Relaxed structures from a DFT study of SiH3(NMe2) adsorbed on θ-TaN(0001), with a full layer of NH in the places of the next N

They can include metastable forms and reference structures, such as a clean host or a free molecule. Learned potentials proposed many of the starting structures, and made any amorphous part.

A slab (C2H21N49SiTa48), relaxed in r2SCAN+rVV10 with the first 36 atoms held:
121
Lattice="10.1499 0 0 -5.0749 8.79 0 0 0 32" pbc="T T F"
Ta 0 0 5
Ta 5.075 0 5
Ta 2.537 1.465 5
Ta 7.612 1.465 5
Ta 0 2.93 5
Ta 5.075 2.93 5
Ta -2.537 4.395 5
Ta 2.537 4.395 5
Ta 0 5.86 5
Ta 5.075 5.86 5
Ta -2.537 7.325 5
Ta 2.537 7.325 5
N 3.383 0 6.44
N 8.458 0 6.44
N 0.846 1.465 6.44
N 5.921 1.465 6.44
N -1.692 2.93 6.44
N 3.383 2.93 6.44
N 0.846 4.395 6.44
N 5.921 4.395 6.44
N -1.692 5.86 6.44
N 3.383 5.86 6.44
N -4.229 7.325 6.44
N 0.846 7.325 6.44
Ta 0 0 7.88
Ta 5.075 0 7.88
Ta 2.537 1.465 7.88
Ta 7.612 1.465 7.88
Ta 0 2.93 7.88
Ta 5.075 2.93 7.88
Ta -2.537 4.395 7.88
Ta 2.537 4.395 7.88
Ta 0 5.86 7.88
Ta 5.075 5.86 7.88
Ta -2.537 7.325 7.88
Ta 2.537 7.325 7.88
N 3.383 0 9.313
N 8.458 -0.001 9.313
N 0.845 1.464 9.313
N 5.921 1.465 9.313
N -1.692 2.929 9.313
N 3.383 2.929 9.313
N 0.845 4.394 9.313
N 5.92 4.394 9.312
N -1.692 5.859 9.312
N 3.382 5.859 9.313
N -4.229 7.325 9.313
N 0.846 7.324 9.313
Ta 2.536 1.463 10.771
Ta 7.612 1.463 10.771
Ta -0.001 2.928 10.771
Ta 5.074 2.928 10.77
Ta 2.536 4.393 10.77
Ta 7.612 4.394 10.77
Ta -0.001 5.859 10.77
Ta 5.073 5.859 10.769
Ta -2.538 7.324 10.769
Ta 2.537 7.324 10.771
Ta 0 8.789 10.77
Ta 5.074 8.788 10.772
N 3.385 0 12.174
N 0.844 1.463 12.178
N 5.921 1.465 12.175
N 3.382 2.929 12.175
N 8.457 2.93 12.176
N 0.844 4.394 12.175
N 5.92 4.394 12.174
N -1.692 5.86 12.174
N 3.381 5.858 12.174
N 0.846 7.324 12.175
N 5.921 7.323 12.175
N 3.385 8.789 12.178
Ta 5.078 -0.001 13.637
Ta 2.536 1.462 13.639
Ta 7.613 1.464 13.638
Ta -0.003 2.927 13.638
Ta 5.073 2.928 13.637
Ta 2.533 4.39 13.637
Ta 7.61 4.395 13.638
Ta -0.001 5.858 13.637
Ta 5.07 5.858 13.632
Ta -2.537 7.327 13.632
Ta 2.537 7.323 13.639
Ta 5.076 8.785 13.648
N 3.389 0.001 14.868
N 8.456 0.001 14.876
N 0.847 1.468 14.876
N 5.923 1.468 14.872
N -1.692 2.932 14.873
N 3.384 2.931 14.873
N 0.844 4.396 14.872
N 5.92 4.399 14.867
N -1.693 5.864 14.868
N 3.381 5.856 14.869
N -4.223 7.316 14.864
N 0.846 7.326 14.873
H 3.401 0.003 15.879
H 8.441 0.026 15.888
H 0.843 1.5 15.888
H 5.925 1.481 15.884
H -1.694 2.948 15.885
H 3.392 2.94 15.885
H 0.842 4.406 15.884
H 5.918 4.408 15.879
H -1.691 5.875 15.879
H 3.385 5.854 15.88
H -4.151 7.202 15.867
H 0.845 7.329 15.885
H 4.476 7.405 17.448
H -3.529 8.625 17.442
H 6.402 4.043 17.996
H -1.619 5.255 17.994
H -2.079 7.814 18.046
H 4.435 5.746 18.059
N -3.818 6.641 18.063
C 4.889 6.729 18.208
C -3.155 7.927 18.201
Si -3 5.205 18.54
H 4.586 7.103 19.197
H -3.316 8.38 19.19
H -2.887 5.011 20.018

A slab (C2H21N49SiTa48), relaxed in r2SCAN+rVV10 with the first 36 atoms held:
121
Lattice="10.1499 0 0 -5.0749 8.79 0 0 0 32" pbc="T T F"
Ta 0 0 5
Ta 5.075 0 5
Ta 2.537 1.465 5
Ta 7.612 1.465 5
Ta 0 2.93 5
Ta 5.075 2.93 5
Ta -2.537 4.395 5
Ta 2.537 4.395 5
Ta 0 5.86 5
Ta 5.075 5.86 5
Ta -2.537 7.325 5
Ta 2.537 7.325 5
N 3.383 0 6.44
N 8.458 0 6.44
N 0.846 1.465 6.44
N 5.921 1.465 6.44
N -1.692 2.93 6.44
N 3.383 2.93 6.44
N 0.846 4.395 6.44
N 5.921 4.395 6.44
N -1.692 5.86 6.44
N 3.383 5.86 6.44
N -4.229 7.325 6.44
N 0.846 7.325 6.44
Ta 0 0 7.88
Ta 5.075 0 7.88
Ta 2.537 1.465 7.88
Ta 7.612 1.465 7.88
Ta 0 2.93 7.88
Ta 5.075 2.93 7.88
Ta -2.537 4.395 7.88
Ta 2.537 4.395 7.88
Ta 0 5.86 7.88
Ta 5.075 5.86 7.88
Ta -2.537 7.325 7.88
Ta 2.537 7.325 7.88
N 3.383 -0.001 9.313
N 8.458 -0.001 9.313
N 0.846 1.464 9.313
N 5.92 1.464 9.313
N -1.692 2.929 9.313
N 3.383 2.929 9.313
N 0.846 4.394 9.313
N 5.92 4.394 9.313
N -1.692 5.86 9.313
N 3.383 5.859 9.313
N -4.229 7.324 9.313
N 0.846 7.325 9.313
Ta 2.537 1.463 10.771
Ta 7.611 1.463 10.77
Ta -0.001 2.928 10.769
Ta 5.074 2.929 10.77
Ta 2.537 4.394 10.771
Ta 7.611 4.394 10.769
Ta -0.001 5.859 10.769
Ta 5.074 5.858 10.77
Ta -2.538 7.324 10.77
Ta 2.537 7.324 10.771
Ta -0.001 8.789 10.77
Ta 5.074 8.788 10.77
N 8.457 -0.001 12.176
N 0.846 1.463 12.175
N 5.921 1.465 12.176
N -1.692 2.929 12.174
N 3.382 2.929 12.176
N 0.845 4.394 12.174
N 5.92 4.394 12.175
N -1.692 5.859 12.175
N 3.382 5.859 12.176
N -4.229 7.323 12.175
N 0.845 7.325 12.174
N -1.692 8.789 12.176
Ta 5.074 0 13.638
Ta 2.537 1.463 13.639
Ta 7.612 1.463 13.64
Ta 0 2.925 13.633
Ta 5.073 2.928 13.638
Ta 2.535 4.393 13.641
Ta 7.611 4.393 13.636
Ta 0 5.861 13.633
Ta 5.073 5.858 13.638
Ta -2.538 7.323 13.64
Ta 2.536 7.323 13.639
Ta 5.074 8.786 13.638
N 3.384 0.001 14.874
N 8.459 0.001 14.874
N 0.846 1.464 14.871
N 5.921 1.467 14.873
N -1.688 2.932 14.867
N 3.383 2.93 14.874
N 0.841 4.396 14.865
N 5.92 4.396 14.869
N -1.688 5.859 14.868
N 3.383 5.861 14.874
N -4.228 7.324 14.873
N 0.846 7.327 14.871
H 3.386 0.005 15.886
H 8.461 0.008 15.886
H 0.844 1.462 15.882
H 5.929 1.48 15.885
H 3.395 2.935 15.886
H -1.666 2.971 15.878
H 0.781 4.402 15.873
H 5.921 4.401 15.881
H -1.665 5.834 15.879
H 3.395 5.868 15.886
H -4.221 7.323 15.884
H 0.844 7.339 15.883
H 0.879 3.158 17.587
H 0.899 5.604 17.602
H 7.112 3.186 17.819
H -3.02 5.635 17.837
H -0.598 2.298 18.032
N -0.752 4.391 18.068
H -0.565 6.481 18.058
C 0.015 3.173 18.262
C 0.034 5.594 18.277
Si -2.435 4.402 18.422
H 0.392 3.069 19.291
H 0.413 5.679 19.306
H 7.38 4.394 19.88

A slab (C2H21N49SiTa48), relaxed in rev-vdW-DF2 with the first 36 atoms held:
121
Lattice="10.1844 0 0 -5.0922 8.8199 0 0 0 32.1088" pbc="T T F"
Ta 0 0 5.017
Ta 5.092 0 5.017
Ta 2.546 1.47 5.017
Ta 7.638 1.47 5.017
Ta 0 2.94 5.017
Ta 5.092 2.94 5.017
Ta -2.546 4.41 5.017
Ta 2.546 4.41 5.017
Ta 0 5.88 5.017
Ta 5.092 5.88 5.017
Ta -2.546 7.35 5.017
Ta 2.546 7.35 5.017
N 3.394 0 6.462
N 8.487 0 6.462
N 0.849 1.47 6.462
N 5.941 1.47 6.462
N -1.698 2.94 6.462
N 3.395 2.94 6.462
N 0.849 4.41 6.462
N 5.941 4.41 6.462
N -1.698 5.88 6.462
N 3.394 5.88 6.462
N -4.243 7.35 6.462
N 0.849 7.35 6.462
Ta 0 0 7.907
Ta 5.092 0 7.907
Ta 2.546 1.47 7.907
Ta 7.638 1.47 7.907
Ta 0 2.94 7.907
Ta 5.092 2.94 7.907
Ta -2.546 4.41 7.907
Ta 2.546 4.41 7.907
Ta 0 5.88 7.907
Ta 5.092 5.88 7.907
Ta -2.546 7.35 7.907
Ta 2.546 7.35 7.907
N 3.395 0 9.345
N 8.487 0 9.345
N 0.849 1.47 9.345
N 5.941 1.47 9.345
N -1.698 2.94 9.345
N 3.395 2.94 9.345
N 0.848 4.41 9.345
N 5.941 4.41 9.345
N -1.697 5.88 9.345
N 3.394 5.88 9.345
N -4.244 7.35 9.345
N 0.849 7.35 9.345
Ta 5.092 -0.001 10.806
Ta 10.184 -0.001 10.807
Ta 2.545 1.469 10.806
Ta 7.638 1.469 10.806
Ta -0.001 2.939 10.806
Ta 5.091 2.939 10.806
Ta 2.546 4.409 10.806
Ta 7.637 4.41 10.806
Ta 0 5.879 10.806
Ta 5.091 5.879 10.806
Ta -2.547 7.349 10.806
Ta 2.546 7.349 10.807
N 3.395 -0.001 12.216
N 8.487 0 12.216
N 0.849 1.47 12.216
N 5.941 1.47 12.215
N -1.698 2.941 12.215
N 3.395 2.939 12.215
N 0.848 4.41 12.214
N 5.94 4.41 12.215
N -1.697 5.88 12.215
N 3.394 5.88 12.216
N -4.244 7.35 12.216
N 0.85 7.35 12.216
Ta 5.093 0 13.683
Ta 2.546 1.468 13.682
Ta 7.637 1.471 13.682
Ta -0.002 2.94 13.681
Ta 5.091 2.938 13.683
Ta 2.544 4.407 13.68
Ta 7.637 4.41 13.681
Ta 0.001 5.879 13.68
Ta 5.091 5.88 13.682
Ta -2.548 7.349 13.683
Ta 2.546 7.349 13.683
Ta 5.092 8.819 13.685
N 3.397 0.001 14.923
N 8.486 0.003 14.925
N 0.85 1.475 14.921
N 5.942 1.472 14.924
N -1.697 2.942 14.923
N 3.395 2.941 14.924
N 0.849 4.411 14.922
N 5.941 4.411 14.923
N -1.694 5.88 14.918
N 3.393 5.877 14.92
N -4.243 7.351 14.918
N 0.849 7.351 14.924
H 8.471 0.021 15.946
H 0.862 1.495 15.941
H 5.944 1.477 15.946
H 3.399 2.946 15.946
H -1.698 2.955 15.945
H 0.851 4.418 15.944
H 5.955 4.415 15.944
H -1.672 5.878 15.938
H 3.39 5.866 15.939
H -4.237 7.347 15.944
H 0.845 7.354 15.946
H -1.685 8.816 15.945
H -0.046 0.448 17.688
H 3.798 7.191 17.693
H 7.17 5.143 17.968
H -1.747 7.258 17.969
H 1.681 0.449 18.128
H 4.609 5.668 18.141
N 5.839 7.379 18.174
C 0.704 0.002 18.367
C 4.545 6.742 18.373
Si -2.897 6.509 18.559
H 0.435 0.289 19.404
H 4.167 6.853 19.409
H -2.637 6.352 20.032

A slab (C2H21N49SiTa48), relaxed in vdW-DF2 with the first 36 atoms held:
121
Lattice="10.427 0 0 -5.2135 9.03 0 0 0 32.8736" pbc="T T F"
Ta 0 0 5.137
Ta 5.214 0 5.137
Ta 2.606 1.505 5.137
Ta 7.82 1.505 5.137
Ta 0 3.01 5.137
Ta 5.214 3.01 5.137
Ta -2.606 4.515 5.137
Ta 2.606 4.515 5.137
Ta 0 6.02 5.137
Ta 5.213 6.02 5.137
Ta -2.606 7.525 5.137
Ta 2.606 7.525 5.137
N 3.475 0 6.616
N 8.689 0 6.616
N 0.869 1.505 6.616
N 6.083 1.505 6.616
N -1.738 3.01 6.616
N 3.475 3.01 6.616
N 0.869 4.515 6.616
N 6.083 4.515 6.616
N -1.738 6.02 6.616
N 3.475 6.02 6.616
N -4.345 7.525 6.616
N 0.869 7.525 6.616
Ta 0 0 8.095
Ta 5.214 0 8.095
Ta 2.606 1.505 8.095
Ta 7.82 1.505 8.095
Ta 0 3.01 8.095
Ta 5.214 3.01 8.095
Ta -2.606 4.515 8.095
Ta 2.606 4.515 8.095
Ta 0 6.02 8.095
Ta 5.213 6.02 8.095
Ta -2.606 7.525 8.095
Ta 2.606 7.525 8.095
N 3.475 0 9.566
N 8.689 0 9.566
N 0.869 1.504 9.566
N 6.082 1.504 9.566
N -1.738 3.01 9.566
N 3.475 3.009 9.566
N 0.869 4.514 9.566
N 6.082 4.514 9.566
N -1.738 6.019 9.566
N 3.475 6.019 9.566
N -4.345 7.525 9.566
N 0.869 7.525 9.566
Ta 10.426 -0.001 11.065
Ta 2.606 1.504 11.065
Ta 7.819 1.504 11.065
Ta -0.001 3.009 11.065
Ta 5.213 3.009 11.065
Ta 2.606 4.514 11.065
Ta 7.819 4.514 11.065
Ta -0.001 6.019 11.064
Ta 5.213 6.019 11.064
Ta -2.608 7.524 11.065
Ta 2.606 7.524 11.065
Ta -0.001 9.029 11.065
N 8.689 0 12.507
N 0.868 1.504 12.507
N 6.082 1.504 12.507
N -1.739 3.01 12.507
N 3.475 3.009 12.506
N 0.868 4.514 12.505
N 6.082 4.514 12.506
N -1.738 6.02 12.506
N 3.475 6.019 12.506
N 0.869 7.525 12.507
N 6.081 7.524 12.506
N -1.738 9.029 12.507
Ta 2.606 1.502 14.011
Ta 7.819 1.505 14.011
Ta -0.002 3.009 14.01
Ta 5.212 3.007 14.011
Ta 2.605 4.511 14.009
Ta 7.818 4.515 14.01
Ta 0.001 6.019 14.008
Ta 5.212 6.019 14.009
Ta -2.609 7.524 14.011
Ta 2.607 7.524 14.012
Ta 0.001 9.029 14.012
Ta 5.213 9.028 14.011
N 3.478 0 15.263
N 8.688 0.002 15.263
N 0.869 1.509 15.259
N 6.083 1.506 15.262
N -1.738 3.012 15.262
N 3.476 3.011 15.262
N 0.869 4.516 15.261
N 6.081 4.515 15.26
N -1.735 6.02 15.257
N 3.474 6.017 15.258
N 0.869 7.525 15.262
N 6.081 7.525 15.253
H 8.678 0.017 16.28
H 0.877 1.524 16.275
H 6.084 1.51 16.28
H -1.74 3.021 16.279
H 3.479 3.014 16.279
H 0.869 4.521 16.278
H 6.09 4.516 16.277
H -1.713 6.027 16.272
H 3.473 6.009 16.274
H 0.864 7.526 16.279
H 6.07 7.514 16.272
H -1.728 9.024 16.28
H 0.055 0.43 18.09
H 3.816 7.489 18.086
H 6.977 5.14 18.4
H -1.986 7.099 18.378
H 1.762 0.271 18.528
H 4.463 5.917 18.58
N 5.87 7.497 18.59
C 4.5 6.99 18.784
C -4.46 8.957 18.769
Si -3.194 6.481 18.975
H 0.513 0.245 19.795
H 4.126 7.162 19.804
H -2.941 6.308 20.436
